Relaxed crystal structures

BiCuInSe4 (I-4m2), relaxed in r2SCAN+rVV10:
{"group": "I-4m2", "cell": {"a": 5.677, "c": 10.561}, "sites": [["Bi", "2a", 0, 0, 0], ["Cu", "2b", 0, 0, 0.5], ["In", "2c", 0, 0.5, 0.25], ["Se", "4e", 0, 0, 0.2693], ["Se", "4f", 0, 0.5, -0.0004]]}

BiCuInSe4 (P-3m1), relaxed in r2SCAN+rVV10:
{"group": "P-3m1", "cell": {"a": 4.112, "c": 25.527}, "sites": [["Se", "2c", 0, 0, 0.0474], ["Cu", "2d", "1/3", "2/3", 0.067], ["Se", "2d", "1/3", "2/3", 0.1625], ["Bi", "2d", "2/3", "1/3", 0.2259], ["Se", "2c", 0, 0, 0.297], ["In", "2c", 0, 0, 0.3967], ["Se", "2d", "1/3", "2/3", 0.4426]]}

BiCuInSe4 (P21/m), relaxed in r2SCAN+rVV10:
{"group": "P2_1/m", "cell": {"a": 7.066, "b": 4.114, "c": 12.917, "beta": 92.66}, "sites": [["Bi", "2e", 0.7579, 0.25, 0.0137], ["Se", "2e", 0.9352, 0.75, 0.1377], ["Se", "2e", 0.42, 0.25, 0.1258], ["Cu", "2e", 0.9286, 0.75, 0.3212], ["In", "2e", 0.4108, 0.25, 0.3332], ["Se", "2e", 0.0572, 0.25, 0.3764], ["Se", "2e", 0.6122, 0.75, 0.3926]]}

BiCuInSe4 (Imma), relaxed in r2SCAN+rVV10:
{"group": "Imma", "cell": {"a": 7.908, "b": 7.818, "c": 11.38}, "sites": [["Cu", "4e", 0, 0.25, 0.131], ["Bi", "4b", 0, 0, 0.5], ["In", "4d", 0.25, 0.25, 0.75], ["Se", "8h", 0, -0.0067, 0.2488], ["Se", "8i", 0.2342, 0.25, 0.9957]]}

BiCuInSe4 (C2/m), relaxed in r2SCAN+rVV10:
{"group": "C2/m", "cell": {"a": 14.07, "b": 8.172, "c": 25.079, "beta": 79.35}, "sites": [["Se", "4i", 0.9669, 0, 0.0501], ["Se", "4i", 0.4826, 0, 0.0499], ["Se", "8j", 0.2393, 0.2684, 0.0502], ["In", "4i", 0.1366, 0, 0.0791], ["Cu", "4i", 0.6358, 0, 0.0769], ["Cu", "8j", 0.3937, 0.2424, 0.0792], ["Se", "4i", 0.1151, 0, 0.1829], ["Se", "4i", 0.6091, 0, 0.1728], ["Se", "8j", 0.3603, 0.2515, 0.1752], ["Cu", "4i", 0.2808, 0, 0.19], ["In", "4i", 0.7559, 0, 0.2297], ["In", "8j", 0.0051, 0.2587, 0.2323], ["Se", "4i", 0.4007, 0, 0.2973], ["Se", "4i", 0.901, 0, 0.2964], ["Se", "8j", 0.1481, 0.2584, 0.2969], ["Bi", "4i", 0.0395, 0, 0.3794], ["Bi", "4i", 0.5421, 0, 0.3705], ["Bi", "8j", 0.2896, 0.2524, 0.3805], ["Se", "4i", 0.186, 0, 0.4428], ["Se", "4i", 0.6859, 0, 0.4421], ["Se", "8j", 0.4355, 0.2537, 0.4416]]}

BiCuInSe4 (R-3m), relaxed in r2SCAN+rVV10:
{"group": "R-3m", "cell": {"a": 4.046, "c": 73.866}, "sites": [["Se", "6c", 0, 0, 0.0163], ["Cu", "6c", 0, 0, 0.3575], ["Se", "6c", 0, 0, 0.39], ["In", "6c", 0, 0, 0.7418], ["Se", "6c", 0, 0, 0.0985], ["Bi", "6c", 0, 0, 0.4592], ["Se", "6c", 0, 0, 0.814]]}

BiCuInSe4 (R-3m), relaxed in r2SCAN+rVV10:
{"group": "R-3m", "cell": {"a": 4.04, "c": 148.076}, "sites": [["Se", "3a", 0, 0, 0], ["In", "6c", 0, 0, 0.6786], ["Se", "6c", 0, 0, 0.3545], ["Cu", "6c", 0, 0, 0.3708], ["Se", "6c", 0, 0, 0.0415], ["Se", "6c", 0, 0, 0.0577], ["Cu", "6c", 0, 0, 0.7283], ["Se", "6c", 0, 0, 0.7446], ["In", "6c", 0, 0, 0.4204], ["Se", "6c", 0, 0, 0.0988], ["Bi", "6c", 0, 0, 0.7791], ["Se", "6c", 0, 0, 0.4565], ["Se", "6c", 0, 0, 0.1425], ["Bi", "6c", 0, 0, 0.82], ["Se", "3b", 0, 0, 0.5]]}

BiCuInSe4 (R3m), relaxed in r2SCAN+rVV10:
{"group": "R3m", "cell": {"a": 4.031, "c": 74.128}, "sites": [["Se", "3a", 0, 0, 0.9838], ["Se", "3a", 0, 0, 0.0164], ["Cu", "3a", 0, 0, 0.358], ["Se", "3a", 0, 0, 0.3903], ["In", "3a", 0, 0, 0.7423], ["Se", "3a", 0, 0, 0.099], ["In", "3a", 0, 0, 0.4572], ["Se", "3a", 0, 0, 0.8084], ["Se", "3a", 0, 0, 0.1797], ["Bi", "3a", 0, 0, 0.5345], ["Se", "3a", 0, 0, 0.8955], ["Bi", "3a", 0, 0, 0.2548], ["Se", "3a", 0, 0, 0.6105], ["Cu", "3a", 0, 0, 0.6435]]}

BiCuInSe4 (P63/mmc), relaxed in r2SCAN+rVV10:
{"group": "P6_3/mmc", "cell": {"a": 4.046, "c": 49.275}, "sites": [["Se", "4f", "1/3", "2/3", 0.2254], ["Cu", "4e", 0, 0, 0.2137], ["Se", "4e", 0, 0, 0.1649], ["In", "4f", "2/3", "1/3", 0.1372], ["Se", "4f", "1/3", "2/3", 0.1023], ["Bi", "4e", 0, 0, 0.0613], ["Se", "4f", "2/3", "1/3", 0.0291]]}

BiCuInSe4 (P3m1), relaxed in r2SCAN+rVV10:
{"group": "P3m1", "cell": {"a": 4.035, "c": 123.689}, "sites": [["Se", "1a", 0, 0, 0.0002], ["In", "1c", "2/3", "1/3", 0.0142], ["Se", "1b", "1/3", "2/3", 0.0252], ["Cu", "1b", "1/3", "2/3", 0.0447], ["Se", "1a", 0, 0, 0.0494], ["Se", "1a", 0, 0, 0.0689], ["Cu", "1c", "2/3", "1/3", 0.0737], ["Se", "1c", "2/3", "1/3", 0.0931], ["In", "1b", "1/3", "2/3", 0.1042], ["Se", "1a", 0, 0, 0.1186], ["In", "1c", "2/3", "1/3", 0.1328], ["Se", "1b", "1/3", "2/3", 0.144], ["Cu", "1b", "1/3", "2/3", 0.1634], ["Se", "1a", 0, 0, 0.1683], ["Se", "1a", 0, 0, 0.1878], ["Cu", "1c", "2/3", "1/3", 0.1926], ["Se", "1c", "2/3", "1/3", 0.2121], ["In", "1b", "1/3", "2/3", 0.2232], ["Se", "1a", 0, 0, 0.2375], ["In", "1c", "2/3", "1/3", 0.2518], ["Se", "1b", "1/3", "2/3", 0.2629], ["Cu", "1b", "1/3", "2/3", 0.2823], ["Se", "1a", 0, 0, 0.2872], ["Se", "1a", 0, 0, 0.3067], ["Cu", "1b", "1/3", "2/3", 0.3116], ["Se", "1b", "1/3", "2/3", 0.3311], ["In", "1c", "2/3", "1/3", 0.3422], ["Se", "1a", 0, 0, 0.3565], ["In", "1b", "1/3", "2/3", 0.3708], ["Se", "1c", "2/3", "1/3", 0.3819], ["Cu", "1c", "2/3", "1/3", 0.4013], ["Se", "1a", 0, 0, 0.4062], ["Se", "1a", 0, 0, 0.4257], ["Cu", "1b", "1/3", "2/3", 0.4305], ["Se", "1b", "1/3", "2/3", 0.45], ["In", "1c", "2/3", "1/3", 0.4611], ["Se", "1a", 0, 0, 0.4754], ["In", "1b", "1/3", "2/3", 0.4897], ["Se", "1c", "2/3", "1/3", 0.5008], ["Cu", "1c", "2/3", "1/3", 0.5202], ["Se", "1a", 0, 0, 0.5251], ["Se", "1a", 0, 0, 0.5446], ["Cu", "1b", "1/3", "2/3", 0.5493], ["Se", "1b", "1/3", "2/3", 0.5687], ["In", "1c", "2/3", "1/3", 0.5798], ["Se", "1a", 0, 0, 0.5937], ["Bi", "1b", "1/3", "2/3", 0.6101], ["Se", "1c", "2/3", "1/3", 0.623], ["Se", "1a", 0, 0, 0.6461], ["Bi", "1b", "1/3", "2/3", 0.6591], ["Se", "1c", "2/3", "1/3", 0.6751], ["Bi", "1a", 0, 0, 0.6911], ["Se", "1b", "1/3", "2/3", 0.7041], ["Se", "1c", "2/3", "1/3", 0.7276], ["Bi", "1b", "1/3", "2/3", 0.7406], ["Se", "1a", 0, 0, 0.7566], ["Bi", "1c", "2/3", "1/3", 0.7726], ["Se", "1b", "1/3", "2/3", 0.7856], ["Se", "1a", 0, 0, 0.8087], ["Bi", "1c", "2/3", "1/3", 0.8217], ["Se", "1b", "1/3", "2/3", 0.8377], ["Bi", "1a", 0, 0, 0.8537], ["Se", "1c", "2/3", "1/3", 0.8667], ["Se", "1b", "1/3", "2/3", 0.8899], ["Bi", "1a", 0, 0, 0.9029], ["Se", "1c", "2/3", "1/3", 0.9189], ["Bi", "1b", "1/3", "2/3", 0.9348], ["Se", "1a", 0, 0, 0.9478], ["Se", "1c", "2/3", "1/3", 0.9709], ["Bi", "1b", "1/3", "2/3", 0.9838]]}

BiCuInSe4 (C2/m), relaxed in r2SCAN+rVV10:
{"group": "C2/m", "cell": {"a": 26.086, "b": 4.092, "c": 7.012, "beta": 83.12}, "sites": [["Se", "4i", 0.0594, 0, 0.1194], ["Se", "4i", 0.0519, 0.5, 0.67], ["Cu", "4i", 0.087, 0.5, 0.9763], ["In", "4i", 0.0861, 0, 0.4636], ["Se", "4i", 0.1789, 0.5, 0.9594], ["Se", "4i", 0.1883, 0, 0.433], ["Bi", "4i", 0.2399, 0, 0.7636]]}

BiCuInSe4 (R-3m), relaxed in r2SCAN+rVV10:
{"group": "R-3m", "cell": {"a": 4.034, "c": 227.338}, "sites": [["Bi", "6c", 0, 0, 0.0134], ["Bi", "6c", 0, 0, 0.2759], ["Bi", "6c", 0, 0, 0.3026], ["Cu", "6c", 0, 0, 0.1927], ["Cu", "6c", 0, 0, 0.2427], ["Cu", "6c", 0, 0, 0.44], ["In", "6c", 0, 0, 0.1237], ["In", "6c", 0, 0, 0.4073], ["In", "6c", 0, 0, 0.4878], ["Se", "6c", 0, 0, 0.0379], ["Se", "6c", 0, 0, 0.0664], ["Se", "6c", 0, 0, 0.0932], ["Se", "6c", 0, 0, 0.1038], ["Se", "6c", 0, 0, 0.1599], ["Se", "6c", 0, 0, 0.2032], ["Se", "6c", 0, 0, 0.2533], ["Se", "6c", 0, 0, 0.327], ["Se", "6c", 0, 0, 0.3554], ["Se", "6c", 0, 0, 0.3838], ["Se", "6c", 0, 0, 0.4504], ["Se", "6c", 0, 0, 0.4767]]}

BiCuInSe4 (R-3m), relaxed in r2SCAN+rVV10:
{"group": "R-3m", "cell": {"a": 4.029, "c": 153.564}, "sites": [["Se", "6c", 0, 0, 0.0078], ["Cu", "6c", 0, 0, 0.6789], ["Se", "6c", 0, 0, 0.6943], ["In", "6c", 0, 0, 0.0374], ["Se", "6c", 0, 0, 0.3803], ["Cu", "6c", 0, 0, 0.3958], ["Se", "6c", 0, 0, 0.7332], ["In", "6c", 0, 0, 0.7497], ["Se", "6c", 0, 0, 0.0911], ["Se", "6c", 0, 0, 0.4439], ["Bi", "6c", 0, 0, 0.7877], ["Se", "6c", 0, 0, 0.1339], ["Bi", "6c", 0, 0, 0.4801], ["Se", "6c", 0, 0, 0.824]]}
